Relaxed structures from a DFT study of Be on Cd's site at the intrinsic stacking fault on (111) in CdTe (F-43m)

They can include metastable forms and reference structures, such as a clean host or a free molecule. Learned potentials proposed many of the starting structures, and made any amorphous part.

A guest at one site (BeCd59Te60), relaxed in r2SCAN:
120
Lattice="13.9106 -8.0313 0 0 16.0625 0 0 0 18.9464" pbc="T T T"
Cd 11.588 -4.013 0.008
Cd 13.905 0.002 0.008
Cd 11.595 4.019 0.008
Cd 9.277 8.032 0.009
Cd 2.319 12.044 0.009
Cd 6.953 12.043 0.009
Te 0.009 0.006 2.811
Te 4.636 -0.005 2.812
Te 9.264 0.006 2.808
Te 2.312 4.019 2.813
Te 6.96 4.019 2.812
Te 4.636 8.021 2.811
Te 6.956 -4.007 2.852
Te 11.598 -4.02 2.852
Te 11.585 4.011 2.852
Te 0.007 8.029 2.852
Te 9.266 8.028 2.852
Te 2.317 12.056 2.852
Cd 4.636 2.678 3.726
Cd 9.273 -5.354 3.797
Cd 2.318 -1.321 3.801
Cd 6.955 -1.322 3.799
Cd 11.58 -1.331 3.772
Cd 0.013 2.669 3.8
Cd 9.259 2.669 3.798
Cd 2.332 6.686 3.8
Cd 6.94 6.685 3.8
Cd 11.603 6.699 3.773
Cd 0 10.709 3.797
Cd 4.637 10.696 3.773
Te 9.274 -5.355 6.643
Te 2.319 -1.303 6.648
Te 6.954 -1.304 6.647
Te 11.586 -1.335 6.618
Te 0.03 2.661 6.648
Te 4.637 2.677 6.567
Te 9.243 2.661 6.646
Te 2.347 6.675 6.648
Te 6.925 6.675 6.648
Te 11.597 6.696 6.619
Te 0 10.709 6.643
Te 4.637 10.703 6.619
Cd 11.602 -6.691 7.585
Cd 4.636 -2.676 7.554
Cd 9.267 -2.669 7.583
Cd 11.582 1.341 7.583
Cd -0.001 5.355 7.554
Cd 9.272 5.355 7.554
Cd 2.322 9.361 7.585
Cd 6.951 9.361 7.585
Cd 0.006 13.393 7.584
Cd 2.371 1.37 7.653
Cd 6.903 1.37 7.652
Cd 4.636 5.292 7.653
Te 11.647 -6.667 10.431
Te 13.896 -2.669 10.402
Te 9.223 -2.642 10.43
Te 11.535 1.364 10.429
Te 9.288 5.362 10.402
Te 2.324 9.308 10.431
Te 6.949 9.307 10.431
Te 0.05 13.422 10.431
Te 4.637 13.369 10.402
Te 2.576 1.488 10.512
Te 6.696 1.488 10.511
Te 4.636 5.056 10.512
Cd 9.272 -5.354 11.346
Be 4.635 2.677 11.349
Cd -0.001 10.709 11.346
Cd 2.38 -1.255 11.357
Cd 6.894 -1.255 11.355
Cd 11.573 -1.328 11.361
Cd 0.102 2.688 11.356
Cd 9.17 2.688 11.355
Cd 2.359 6.598 11.356
Cd 6.914 6.597 11.357
Cd 11.61 6.703 11.362
Cd 4.636 10.687 11.362
Te 4.636 2.677 13.882
Te 9.273 -5.355 14.199
Te 2.323 -1.334 14.202
Te 6.95 -1.334 14.2
Te 11.588 -1.337 14.208
Te 0.005 2.679 14.202
Te 9.267 2.679 14.201
Te 2.318 6.686 14.202
Te 6.952 6.686 14.202
Te 11.594 6.694 14.209
Te 0 10.708 14.199
Te 4.636 10.705 14.209
Cd 2.375 1.372 15.064
Cd 6.898 1.371 15.062
Cd 4.635 5.287 15.064
Cd 11.593 -6.69 15.154
Cd 4.636 -2.678 15.152
Cd 9.269 -2.678 15.153
Cd 13.908 -2.676 15.152
Cd 11.59 1.342 15.153
Cd 9.273 5.354 15.152
Cd 2.316 9.367 15.154
Cd 6.957 9.367 15.154
Cd 0.003 13.385 15.154
Te 2.343 1.354 17.921
Te 6.928 1.354 17.92
Te 4.635 5.325 17.921
Te 11.594 -6.689 17.997
Te 9.267 -2.677 17.996
Te 13.902 -2.673 17.994
Te 11.588 1.343 17.996
Te 9.28 5.358 17.994
Te 2.315 9.366 17.997
Te 6.956 9.365 17.997
Te 0.005 13.386 17.997
Te 4.636 13.378 17.994
Cd 0.029 0.018 18.905
Cd 4.636 0.001 18.916
Cd 9.243 0.018 18.903
Cd 2.318 4.016 18.916
Cd 6.954 4.016 18.915
Cd 4.636 7.997 18.905

A guest at one site (BeCd59Te60), relaxed in r2SCAN:
120
Lattice="13.9106 -8.0313 0 0 16.0625 0 0 0 18.9464" pbc="T T T"
Cd 11.613 -4.027 0.037
Cd 6.933 4.004 0.037
Cd 2.318 12.072 0.037
Te 6.967 -4.023 2.831
Te 4.639 -0.001 2.839
Te 9.286 -0.007 2.831
Te 2.318 4.019 2.839
Te 11.579 4.008 2.831
Te -0.001 8.046 2.831
Te 4.637 8.046 2.831
Te 9.26 8.025 2.831
Te 13.907 8.03 2.839
Te 11.64 -4.043 2.886
Te 6.906 3.988 2.886
Te 2.318 12.103 2.886
Cd 9.287 -5.36 3.789
Cd 6.963 -1.343 3.767
Cd 11.604 -1.347 3.789
Cd 9.26 2.671 3.789
Cd 2.318 6.703 3.767
Cd 6.943 6.684 3.789
Cd 11.583 6.688 3.767
Cd 0.001 10.724 3.789
Cd 4.635 10.723 3.789
Cd 2.318 -1.276 3.868
Cd 0.054 2.646 3.868
Cd 4.582 2.646 3.868
Te 9.328 -5.383 6.632
Te 11.644 -1.371 6.632
Te 6.967 -1.345 6.607
Te 9.219 2.648 6.632
Te 2.318 6.707 6.607
Te 6.903 6.66 6.632
Te 11.579 6.686 6.607
Te 0.002 10.77 6.632
Te 4.634 10.77 6.632
Te 2.318 -1.04 6.725
Te 0.258 2.528 6.725
Te 4.378 2.528 6.725
Cd 11.694 -6.703 7.563
Cd 9.293 -2.688 7.555
Cd 4.594 -2.584 7.563
Be 2.318 1.339 7.563
Cd 6.853 1.328 7.563
Cd 11.592 1.339 7.556
Cd 0.059 5.271 7.563
Cd 4.576 5.271 7.563
Cd 9.253 5.343 7.556
Cd 2.318 9.393 7.556
Cd 6.955 9.37 7.556
Cd 0.042 13.479 7.563
Te 2.318 1.339 10.099
Te 11.598 -6.694 10.408
Te 4.635 -2.67 10.408
Te 9.271 -2.676 10.404
Te 6.948 1.337 10.408
Te 11.592 1.339 10.407
Te 0.004 5.35 10.408
Te 4.631 5.35 10.408
Te 9.275 5.356 10.404
Te 2.318 9.368 10.404
Te 6.955 9.37 10.407
Te 0.001 13.392 10.408
Cd 2.318 -1.274 11.281
Cd 0.055 2.645 11.28
Cd 4.581 2.645 11.28
Cd 9.276 -5.351 11.357
Cd 6.955 -1.338 11.366
Cd 11.59 -1.342 11.357
Cd 9.27 2.68 11.357
Cd 2.318 6.693 11.366
Cd 6.956 6.689 11.357
Cd 11.592 6.693 11.366
Cd 0.004 10.71 11.357
Cd 4.632 10.71 11.357
Te 2.318 -1.313 14.143
Te 0.022 2.665 14.143
Te 4.614 2.665 14.143
Te 9.279 -5.356 14.203
Te 6.962 -1.342 14.213
Te 11.596 -1.342 14.203
Te 9.267 2.676 14.203
Te 2.318 6.701 14.213
Te 6.95 6.689 14.204
Te 11.584 6.689 14.213
Te 0.001 10.715 14.204
Te 4.635 10.715 14.204
Cd 11.613 -6.686 15.134
Cd 4.62 -2.662 15.134
Cd 6.933 1.346 15.134
Cd 11.592 1.339 15.146
Cd 0.004 5.333 15.134
Cd 4.632 5.333 15.134
Cd 6.955 9.37 15.147
Cd 0.016 13.401 15.134
Cd 9.283 -2.682 15.167
Cd 2.318 1.339 15.16
Cd 9.264 5.349 15.168
Cd 2.318 9.381 15.168
Te 11.596 -6.69 17.985
Te 4.632 -2.674 17.985
Te 9.292 -2.688 18.012
Te 2.318 1.339 17.994
Te 6.95 1.341 17.984
Te 11.592 1.339 17.987
Te -0.001 5.349 17.984
Te 4.636 5.349 17.984
Te 9.254 5.343 18.012
Te 2.318 9.392 18.012
Te 6.955 9.37 17.987
Te 0.004 13.388 17.985
Cd 6.954 -4.013 18.934
Cd 4.638 -0.001 18.942
Cd 9.271 0 18.933
Cd 2.318 4.018 18.942
Cd 11.592 4.018 18.934
Cd 0.001 8.03 18.934
Cd 4.635 8.03 18.934
Cd 9.275 8.031 18.934
Cd 13.908 8.031 18.942

A guest at one site (BeCd59Te60), relaxed in r2SCAN:
120
Lattice="13.9106 -8.0313 0 0 16.0625 0 0 0 18.9464" pbc="T T T"
Te 6.947 -4.011 2.837
Te 11.583 -4.012 2.834
Te 0.021 0.013 2.753
Te 4.611 0.014 2.754
Te 9.265 0.004 2.837
Te 13.909 -0.007 2.835
Te 2.316 3.987 2.754
Te 6.96 4.02 2.835
Te 11.596 4.02 2.836
Te 4.634 8.024 2.836
Te 9.278 8.035 2.837
Te 2.316 12.038 2.833
Cd 2.316 -1.335 3.747
Cd 0.001 2.674 3.747
Cd 4.632 2.676 3.748
Cd 9.267 -5.351 3.791
Cd 6.921 -1.319 3.756
Cd 11.585 -1.336 3.79
Cd 9.276 2.681 3.791
Cd 13.909 2.672 3.789
Cd 2.316 6.655 3.754
Cd 6.958 6.696 3.79
Cd 11.622 6.712 3.755
Cd 4.634 10.703 3.789
Te 9.276 -5.356 6.634
Te 13.906 -5.352 6.591
Te 6.938 -1.328 6.61
Te 11.595 -1.34 6.634
Te 4.638 2.679 6.591
Te 9.268 2.675 6.634
Te 13.908 2.682 6.633
Te 2.317 6.674 6.609
Te 6.949 6.692 6.634
Te 11.606 6.703 6.61
Te 4.636 10.714 6.633
Te 2.317 14.721 6.59
Cd 2.317 1.339 7.515
Cd 11.605 -6.688 7.592
Cd 4.624 -2.666 7.591
Cd 9.261 -2.669 7.564
Cd 6.94 1.344 7.592
Cd 11.591 1.339 7.586
Cd 0.002 5.34 7.591
Cd 4.632 5.34 7.591
Cd 9.284 5.362 7.564
Cd 2.317 9.356 7.562
Cd 6.954 9.371 7.587
Cd 0.009 13.396 7.59
Te 11.622 -6.673 10.444
Te 4.605 -2.66 10.444
Te 9.265 -2.672 10.415
Te 13.909 -2.713 10.443
Te 2.319 1.339 10.361
Te 11.591 1.339 10.435
Te 6.924 1.358 10.444
Te 4.637 5.32 10.443
Te 9.281 5.36 10.414
Te 2.318 9.361 10.413
Te 6.955 9.371 10.436
Te 0.031 13.403 10.443
Cd 9.282 -5.35 11.375
Cd 2.317 -1.276 11.448
Cd 6.945 -1.333 11.362
Cd 11.593 -1.347 11.375
Cd 0.054 2.646 11.449
Cd 4.582 2.647 11.45
Cd 9.265 2.682 11.375
Cd 2.318 6.682 11.361
Cd 6.954 6.685 11.375
Cd 11.601 6.699 11.362
Cd 0.007 10.714 11.374
Cd 4.628 10.714 11.374
Te 9.325 -5.376 14.222
Te 11.636 -1.373 14.222
Te 6.961 -1.342 14.208
Te 9.22 2.656 14.222
Te 2.317 6.7 14.207
Te 6.909 6.66 14.222
Te 11.585 6.689 14.207
Te 0.005 10.764 14.221
Te 4.628 10.765 14.222
Te 2.318 -1.041 14.308
Te 0.259 2.527 14.308
Te 4.378 2.528 14.309
Cd 11.693 -6.693 15.147
Cd 4.587 -2.59 15.147
Be 2.317 1.338 15.146
Cd 6.855 1.338 15.148
Cd 11.59 1.339 15.137
Cd 0.05 5.266 15.146
Cd 4.586 5.267 15.146
Cd 2.317 9.385 15.149
Cd 6.954 9.372 15.138
Cd 0.049 13.472 15.146
Cd 9.287 -2.685 15.151
Cd 9.259 5.348 15.151
Te 2.317 1.338 17.665
Te 11.595 -6.686 17.988
Te 9.266 -2.673 17.994
Te 13.905 -2.686 17.987
Te 6.949 1.346 17.989
Te 11.59 1.339 17.985
Te 4.638 5.347 17.987
Te 9.278 5.358 17.994
Te 2.316 9.362 17.992
Te 6.953 9.371 17.986
Te 0.006 13.386 17.986
Te 4.627 13.385 17.988
Cd 0.054 0.031 18.84
Cd 4.581 0.03 18.842
Cd 2.317 3.952 18.841
Cd 11.583 -4.012 18.941
Cd 9.269 0.005 18.941
Cd 13.907 -0.006 18.939
Cd 6.96 4.021 18.941
Cd 11.596 4.016 18.939
Cd 4.638 8.027 18.939
Cd 9.275 8.036 18.94
Cd 2.316 12.038 18.94
Cd 6.949 12.048 18.941

A guest at one site (BeCd59Te60), relaxed in r2SCAN:
120
Lattice="13.9106 -8.0313 0 0 16.0625 0 0 0 18.9464" pbc="T T T"
Cd 6.952 -4 0.001
Cd 11.608 -4.02 0.001
Cd 11.577 4.011 0.001
Cd 0.012 8.021 0.001
Cd 9.262 8.02 0.001
Cd 2.322 12.063 0.001
Cd 4.637 0.062 0.086
Cd 2.372 3.985 0.086
Cd 6.902 3.985 0.086
Te 6.952 -3.957 2.844
Te 11.644 -4.042 2.844
Te 9.282 -0.004 2.828
Te 11.54 3.99 2.844
Te 0.049 8 2.844
Te 4.637 8.041 2.828
Te 9.225 8 2.844
Te 13.903 8.027 2.828
Te 2.322 12.106 2.844
Te 4.637 0.297 2.943
Te 2.576 3.867 2.943
Te 6.698 3.867 2.943
Cd 9.274 -5.354 3.765
Cd 2.366 -1.251 3.773
Cd 6.908 -1.251 3.773
Cd 11.61 -1.349 3.765
Cd 0.1 2.674 3.773
Be 4.637 2.677 3.78
Cd 9.174 2.675 3.773
Cd 2.37 6.608 3.773
Cd 6.903 6.608 3.773
Cd 11.574 6.683 3.765
Cd 0 10.709 3.765
Cd 4.637 10.729 3.765
Te 4.637 2.677 6.301
Te 9.274 -5.354 6.612
Te 2.323 -1.336 6.613
Te 6.95 -1.336 6.613
Te 11.592 -1.338 6.609
Te 0.004 2.68 6.613
Te 9.269 2.68 6.613
Te 2.318 6.688 6.613
Te 6.955 6.688 6.613
Te 11.592 6.693 6.609
Te 0 10.709 6.612
Te 4.637 10.708 6.609
Cd 2.372 1.37 7.48
Cd 6.901 1.37 7.479
Cd 4.637 5.292 7.479
Cd 11.594 -6.695 7.565
Cd 9.275 -2.674 7.565
Cd 13.908 -2.675 7.566
Cd 11.59 1.337 7.565
Cd 9.276 5.356 7.566
Cd 2.322 9.369 7.565
Cd 6.952 9.369 7.565
Cd -0.001 13.389 7.565
Cd 4.637 13.383 7.566
Te 2.341 1.352 10.345
Te 6.933 1.352 10.345
Te 4.637 5.329 10.345
Te 11.597 -6.695 10.413
Te 4.637 -2.676 10.41
Te 9.273 -2.671 10.413
Te 11.587 1.336 10.413
Te 0 5.354 10.41
Te 9.273 5.354 10.41
Te 2.323 9.367 10.413
Te 6.95 9.367 10.413
Te 0 13.391 10.413
Cd 2.323 -1.316 11.343
Cd 6.951 -1.315 11.342
Cd 0.022 2.67 11.342
Cd 9.251 2.67 11.342
Cd 2.336 6.678 11.342
Cd 6.938 6.678 11.342
Cd 9.273 -5.354 11.358
Cd 11.596 -1.341 11.377
Cd 4.637 2.677 11.367
Cd 11.588 6.691 11.377
Cd 0 10.709 11.358
Cd 4.637 10.713 11.377
Te 9.274 -5.354 14.204
Te 11.615 -1.352 14.225
Te 2.315 -1.332 14.197
Te 6.959 -1.332 14.197
Te 0.004 2.671 14.197
Te 4.637 2.677 14.207
Te 9.27 2.671 14.197
Te 2.326 6.693 14.197
Te 6.948 6.693 14.197
Te 11.569 6.68 14.226
Te 0 10.709 14.204
Te 4.637 10.735 14.226
Cd 9.277 -2.675 15.151
Cd 4.637 -2.644 15.187
Cd 2.318 1.339 15.161
Cd 6.955 1.339 15.161
Cd 11.592 1.335 15.151
Cd 0.029 5.338 15.187
Cd 9.245 5.338 15.187
Cd 4.637 5.354 15.161
Cd 13.907 5.356 15.151
Cd 2.322 9.372 15.151
Cd 6.952 9.372 15.151
Cd 11.592 9.366 15.151
Te 9.286 -2.684 17.995
Te 4.637 -2.619 18.04
Te 2.315 1.337 18.005
Te 6.958 1.337 18.004
Te 11.604 1.331 17.995
Te 0.051 5.325 18.04
Te 9.223 5.325 18.04
Te 13.898 5.348 17.995
Te 4.637 5.358 18.005
Te 2.319 9.384 17.995
Te 6.955 9.384 17.995
Te 11.58 9.362 17.995
Cd 9.282 -0.005 18.935
Cd 4.637 8.041 18.935
Cd 13.902 8.027 18.935

A guest at one site (BeCd59Te60), relaxed in r2SCAN:
120
Lattice="13.9106 -8.0313 0 0 16.0625 0 0 0 18.9464" pbc="T T T"
Te -0.001 0 2.509
Te 6.95 -4.013 2.828
Te 11.589 -4.021 2.827
Te 4.631 0.006 2.828
Te 9.272 0.001 2.822
Te 2.319 4.01 2.827
Te 6.958 4.019 2.828
Te 11.597 4.018 2.827
Te -0.001 8.027 2.828
Te 4.636 8.032 2.822
Te 9.277 8.037 2.827
Te 2.311 12.049 2.828
Cd 2.262 -1.306 3.685
Cd -0.001 2.614 3.684
Cd 11.646 6.725 3.685
Cd 9.267 -5.351 3.776
Cd 6.953 -1.335 3.777
Cd 11.589 -1.34 3.776
Cd 4.641 2.681 3.776
Cd 9.275 2.677 3.777
Cd 13.909 2.672 3.776
Cd 2.32 6.691 3.776
Cd 6.955 6.696 3.776
Cd 4.633 10.708 3.777
Te 2.293 -1.324 6.545
Te 0 2.65 6.545
Te 11.616 6.708 6.545
Te 9.272 -5.352 6.617
Te 6.953 -1.333 6.62
Te 11.589 -1.342 6.619
Te 4.638 2.679 6.617
Te 9.278 2.678 6.62
Te 2.321 6.689 6.619
Te 6.957 6.698 6.62
Te 0 10.707 6.617
Te 4.632 10.709 6.62
Cd 11.598 -6.695 7.549
Cd 4.608 -2.66 7.535
Cd 2.312 1.336 7.548
Cd 0 5.322 7.534
Cd 9.302 5.371 7.535
Cd 0 13.393 7.549
Cd 9.269 -2.679 7.58
Cd 6.954 1.345 7.58
Cd 11.597 1.337 7.58
Cd 4.641 5.352 7.579
Cd 2.313 9.368 7.579
Cd 6.956 9.377 7.58
Te 11.596 -6.695 10.398
Te 4.627 -2.671 10.392
Te 9.274 -2.689 10.428
Te 2.314 1.336 10.398
Te 6.944 1.344 10.428
Te 11.602 1.345 10.428
Te 0 5.343 10.391
Te 4.636 5.342 10.428
Te 9.283 5.36 10.392
Te 2.308 9.376 10.428
Te 6.966 9.376 10.428
Te 0 13.39 10.398
Cd 9.293 -5.366 11.405
Cd 2.313 -1.335 11.363
Cd 6.95 -1.342 11.36
Cd 11.597 -1.341 11.36
Cd 0 2.671 11.363
Cd 4.616 2.666 11.405
Cd 9.273 2.683 11.36
Cd 2.312 6.69 11.36
Cd 6.96 6.689 11.36
Cd 11.597 6.696 11.363
Cd 0 10.731 11.405
Cd 4.637 10.715 11.36
Te 13.909 -5.351 14.212
Te 6.965 -1.35 14.209
Te 11.594 -1.324 14.209
Te 9.258 2.672 14.209
Te 2.314 6.707 14.209
Te 6.943 6.682 14.209
Te 11.587 6.69 14.212
Te 4.65 10.703 14.209
Te 2.32 14.721 14.212
Te 9.324 -5.385 14.26
Te 4.584 2.647 14.26
Te 13.909 2.735 14.259
Cd 4.642 -2.681 15.153
Cd 9.286 -2.688 15.161
Cd 2.26 1.305 15.244
Cd 6.938 1.331 15.162
Cd 11.592 1.355 15.162
Cd 4.621 5.343 15.161
Cd 9.265 5.349 15.153
Cd -0.001 5.361 15.152
Cd 13.909 5.419 15.244
Cd 11.648 9.336 15.244
Cd 2.316 9.386 15.161
Cd 6.97 9.362 15.161
Te 9.32 -2.71 18.005
Te 13.909 -2.669 17.991
Te 6.901 1.313 18.005
Te 11.594 1.396 18.005
Te 4.587 5.321 18.005
Te 9.264 5.349 17.992
Te 7.006 9.345 18.005
Te 2.312 9.427 18.005
Te 4.642 13.38 17.992
Te 2.059 1.189 18.101
Te 13.909 5.651 18.101
Te 11.847 9.221 18.101
Be 13.909 -8.031 18.937
Cd 11.642 -4.101 18.934
Cd 6.971 -4.026 18.931
Cd 4.535 -0.003 18.935
Cd 9.271 0 18.922
Cd 13.908 0.019 18.931
Cd 2.265 3.93 18.934
Cd 6.936 4.005 18.931
Cd 11.639 4.102 18.934
Cd 4.635 8.031 18.922
Cd 9.372 8.029 18.934
Cd 2.268 12.133 18.935
